Relaxed surfaces of MgZr4N5 (I4/m)

Miller indices refer to the conventional cell with roughly a = 7.2 Å, c = 4.5 Å. A slab's termination, or an adsorbate's site, needn't be the most stable one. Unless it was free, the lattice is the bulk crystal's, which may come from another functional.

A (310) slab (5 Mg, 25 N and 20 Zr atoms), relaxed in r2SCAN:
50
Lattice="4.5358 0 0 2.2679 11.3825 0 0 0 24.1718" pbc="T T F"
N 4.536 2.261 7.437
N 2.268 -0.001 7.549
N 2.268 4.589 7.534
N 4.536 6.844 7.51
Zr 2.268 2.311 7.63
Zr 2.268 6.845 7.642
N 2.268 9.118 7.597
Mg 4.536 9.096 7.578
Zr 2.268 11.371 7.599
Zr 4.536 4.556 7.663
N 0 0.002 9.777
N 2.268 2.32 9.751
Zr 4.536 2.283 9.8
Mg 2.268 4.571 9.825
N 4.536 4.572 9.783
N 2.268 6.813 9.789
Zr 4.536 6.856 9.815
Zr 2.268 9.141 9.834
N 4.536 9.091 9.834
Zr 4.536 11.336 9.841
Zr 2.268 2.278 12.023
N 2.268 4.533 12.011
Mg 0 0 12.086
N 2.268 0 12.086
N 4.535 2.229 12.095
Zr 4.536 4.583 12.064
Zr 2.268 6.8 12.108
Zr 4.535 9.104 12.149
N 2.268 9.153 12.077
N 4.536 6.85 12.161
Zr 2.268 0.046 14.33
Zr 4.536 2.242 14.338
N 2.268 2.291 14.338
Mg 4.536 6.811 14.347
Zr 2.268 4.527 14.357
N 4.536 4.57 14.383
N 2.268 6.811 14.389
Zr 2.268 9.1 14.371
N 4.535 9.062 14.421
N 2.268 11.381 14.395
Zr 4.536 4.537 16.53
Zr 2.268 6.826 16.508
Zr 4.536 9.071 16.542
N 2.268 0.001 16.623
Zr 4.536 0.011 16.573
Mg 2.268 2.287 16.594
N 4.536 2.265 16.575
N 4.536 6.793 16.638
N 2.267 4.539 16.662
N 2.268 9.122 16.735

A (001) slab (5 Mg, 25 N and 20 Zr atoms), relaxed in r2SCAN:
50
Lattice="7.1989 0 0 0 7.1989 0 0 0 24.0717" pbc="T T F"
Mg 0 0 7.538
N 5.02 0.712 7.486
N 0.712 2.179 7.486
N 3.599 3.599 7.484
N 6.487 5.02 7.486
N 2.179 6.487 7.486
Zr 2.846 1.438 7.607
Zr 5.761 2.846 7.607
Zr 1.438 4.353 7.607
Zr 4.353 5.761 7.607
N 2.906 1.471 9.738
N 5.728 2.906 9.738
N 1.471 4.293 9.738
N 4.293 5.728 9.738
N 0 0 9.787
Zr 5.073 0.724 9.793
Zr 0.724 2.126 9.793
Mg 3.599 3.599 9.793
Zr 6.475 5.073 9.793
Zr 2.126 6.475 9.793
Mg 0 0 12.036
N 5.061 0.685 12.036
Zr 2.83 1.453 12.036
N 0.685 2.138 12.036
Zr 5.746 2.83 12.036
N 3.599 3.599 12.036
Zr 1.453 4.369 12.036
N 6.514 5.061 12.036
Zr 4.369 5.746 12.036
N 2.138 6.514 12.036
N 0 0 14.285
Zr 5.073 0.724 14.279
N 2.906 1.471 14.333
Zr 0.724 2.126 14.279
N 5.728 2.906 14.333
Mg 3.599 3.599 14.279
N 1.471 4.293 14.333
Zr 6.475 5.073 14.279
N 4.293 5.728 14.333
Zr 2.126 6.475 14.279
Mg 0 0 16.534
Zr 2.846 1.438 16.464
Zr 5.761 2.846 16.464
Zr 1.438 4.353 16.464
Zr 4.353 5.761 16.464
N 5.02 0.712 16.586
N 0.712 2.179 16.586
N 3.599 3.599 16.587
N 6.487 5.02 16.586
N 2.179 6.487 16.586
